Relaxed structures: Pmmn Cu3Al(100) on P-6m2 LiPd(10-10)

3 cells of Cu3Al(100) on 6 of LiPd(10-10), with [010] along [1-21-3]; the film is strained by +3.3% and −3.8% in the plane and +0.0% along its normal. The learned potential PET-MAD placed the film on the substrate, for up to three pairs of terminations. DFT then relaxed up to 6 Å on each side of the interface, with the rest of the substrate held and the rest of the film rigid, and the same atoms of each slab alone.

The interface (18 Al, 54 Cu, 30 Li and 30 Pd atoms), relaxed in r2SCAN+rVV10:
132
Lattice="2.7602 4.1274 0 -11.0409 8.2549 0 0 0 36" pbc="T T F"
Li -2.768 4.125 6.576
Li -0.007 4.125 6.576
Li 2.753 4.125 6.576
Li -8.288 8.252 6.576
Li -5.528 8.252 6.576
Li -2.768 8.252 6.576
Pd -1.387 2.061 7.532
Pd 1.373 2.061 7.532
Pd -6.907 6.188 7.532
Pd -4.147 6.188 7.532
Pd -1.387 6.188 7.532
Pd -6.907 10.316 7.532
Li -4.136 4.127 9.053
Li -1.376 4.127 9.053
Li 1.384 4.127 9.053
Li -9.657 8.254 9.053
Li -6.896 8.254 9.053
Li -4.136 8.254 9.053
Pd 0 2.063 9.891
Pd -5.521 6.19 9.891
Pd -2.761 6.19 9.891
Pd 0 6.19 9.891
Pd -8.281 10.317 9.891
Pd -5.521 10.317 9.891
Li 0 0 11.463
Li -5.52 4.127 11.463
Li -2.76 4.127 11.463
Li 0 4.127 11.463
Li -8.281 8.255 11.463
Li -5.52 8.255 11.463
Pd -1.379 2.066 12.28
Pd 1.379 2.063 12.277
Pd -6.902 6.192 12.255
Pd -4.138 6.194 12.255
Pd -1.378 6.184 12.266
Pd -6.902 10.325 12.269
Li -4.117 4.125 13.888
Li -6.928 8.262 13.908
Li -4.146 8.256 13.926
Li -1.363 4.136 13.966
Li 1.382 4.133 13.951
Li -9.671 8.253 13.966
Pd -2.763 2.091 14.63
Pd 0.001 2.073 14.646
Pd -8.273 6.189 14.607
Pd -5.519 6.189 14.588
Pd -2.764 6.197 14.606
Pd -8.283 10.305 14.63
Li -5.444 4.159 16.305
Li -5.606 8.189 16.333
Li -0.003 0.019 16.493
Li -2.781 4.215 16.49
Li 0.015 4.186 16.52
Li -8.274 8.178 16.57
Pd -6.889 6.018 16.939
Pd -4.151 6.316 16.947
Pd -6.884 10.251 16.947
Pd -1.392 2.164 16.976
Pd -1.401 6.265 16.966
Pd -9.644 10.314 16.98
Al -4.118 8.314 18.823
Cu -4.301 3.995 18.923
Cu -1.778 3.757 18.99
Al -0.225 5.72 19.027
Cu -6.674 8.56 18.973
Cu -9.164 8.856 19.038
Al -7.939 11.006 19.004
Cu -0.519 1.064 19.051
Cu 0.629 3.251 19.061
Cu -2.866 6.016 19.099
Cu -5.514 6.264 19.096
Cu -8.124 6.538 19.072
Al -0.773 2.588 21.106
Cu -3.256 3.031 21.071
Cu 0.673 4.629 21.121
Cu -1.813 5.072 21.115
Al -4.342 5.41 21.122
Cu -6.919 5.708 21.099
Cu -2.993 7.51 21.076
Cu -5.523 7.801 21.073
Al -8.076 8.051 21.118
Cu -10.636 8.37 21.114
Cu -6.739 10.124 21.109
Cu -9.288 10.451 21.096
Cu -0.628 1.132 23.183
Cu 0.727 3.193 23.185
Cu -1.787 3.606 23.185
Cu -4.305 3.918 23.182
Al -0.38 5.66 23.177
Cu -2.93 5.984 23.182
Cu -5.484 6.318 23.177
Cu -8.014 6.61 23.187
Al -4.092 8.368 23.187
Cu -6.635 8.67 23.185
Cu -9.169 9.033 23.185
Al -7.792 11.092 23.19
Al -0.701 2.6 25.268
Cu -3.24 2.97 25.267
Cu 0.679 4.663 25.266
Cu -1.844 5.027 25.27
Al -4.382 5.352 25.268
Cu -6.921 5.721 25.267
Cu -3.001 7.415 25.266
Cu -5.525 7.779 25.27
Al -8.062 8.103 25.268
Cu -10.601 8.473 25.267
Cu -6.682 10.166 25.266
Cu -9.205 10.531 25.27
Cu -0.641 1.148 27.342
Cu 0.714 3.213 27.336
Cu -1.794 3.557 27.329
Cu -4.322 3.899 27.342
Al -0.422 5.633 27.344
Cu -2.966 5.965 27.336
Cu -5.474 6.308 27.329
Cu -8.002 6.651 27.342
Al -4.102 8.384 27.344
Cu -6.647 8.716 27.336
Cu -9.154 9.06 27.329
Al -7.782 11.136 27.344
Cu -3.265 2.951 29.413
Cu 0.646 4.662 29.404
Cu -1.88 5.008 29.396
Cu -6.945 5.702 29.413
Cu -3.034 7.413 29.404
Cu -5.56 7.759 29.396
Cu -10.626 8.454 29.413
Cu -6.715 10.165 29.404
Cu -9.24 10.511 29.396
Al -0.741 2.6 29.507
Al -4.421 5.352 29.507
Al -8.101 8.104 29.507

The strained slab of Pmmn Cu3Al(100) alone (18 Al and 54 Cu atoms), relaxed in r2SCAN+rVV10:
72
Lattice="2.7602 4.1274 0 -11.0409 8.2549 0 0 0 24" pbc="T T F"
Al -0.377 5.615 6.713
Al -4.059 8.364 6.713
Al -7.738 11.117 6.713
Cu -0.617 1.141 6.807
Cu 0.756 3.207 6.825
Cu -1.769 3.557 6.803
Cu -4.298 3.891 6.807
Cu -2.924 5.956 6.825
Cu -5.449 6.305 6.803
Cu -7.979 6.642 6.807
Cu -6.606 8.708 6.825
Cu -9.129 9.058 6.803
Al -0.713 2.607 8.873
Cu -3.251 2.958 8.874
Cu 0.661 4.679 8.897
Cu -1.851 5.028 8.878
Al -4.393 5.358 8.873
Cu -6.931 5.709 8.874
Cu -3.019 7.43 8.897
Cu -5.533 7.779 8.877
Al -8.074 8.109 8.873
Cu -10.612 8.461 8.874
Cu -6.7 10.181 8.897
Cu -9.213 10.53 8.877
Cu -0.64 1.135 10.955
Cu 0.728 3.196 10.956
Cu -1.801 3.562 10.954
Cu -4.321 3.887 10.955
Al -0.415 5.62 10.958
Cu -2.953 5.947 10.956
Cu -5.482 6.313 10.954
Cu -8.001 6.638 10.955
Al -4.096 8.371 10.957
Cu -6.633 8.698 10.956
Cu -9.162 9.065 10.954
Al -7.775 11.123 10.957
Al -0.7 2.595 13.034
Cu -3.239 2.965 13.034
Cu 0.68 4.659 13.032
Cu -1.843 5.023 13.036
Al -4.381 5.347 13.034
Cu -6.919 5.717 13.034
Cu -3 7.41 13.032
Cu -5.523 7.775 13.036
Al -8.061 8.099 13.034
Cu -10.6 8.468 13.034
Cu -6.68 10.162 13.032
Cu -9.204 10.526 13.036
Cu -0.64 1.143 15.108
Cu 0.715 3.209 15.102
Cu -1.792 3.552 15.095
Cu -4.32 3.895 15.108
Al -0.421 5.628 15.111
Cu -2.965 5.96 15.102
Cu -5.473 6.304 15.095
Cu -8.001 6.646 15.108
Al -4.101 8.38 15.111
Cu -6.645 8.712 15.102
Cu -9.153 9.055 15.095
Al -7.781 11.131 15.111
Cu -3.264 2.946 17.18
Cu 0.647 4.657 17.17
Cu -1.878 5.003 17.163
Cu -6.944 5.698 17.18
Cu -3.033 7.409 17.17
Cu -5.559 7.755 17.163
Cu -10.624 8.45 17.18
Cu -6.713 10.16 17.17
Cu -9.239 10.507 17.163
Al -0.739 2.596 17.274
Al -4.42 5.347 17.274
Al -8.1 8.099 17.274
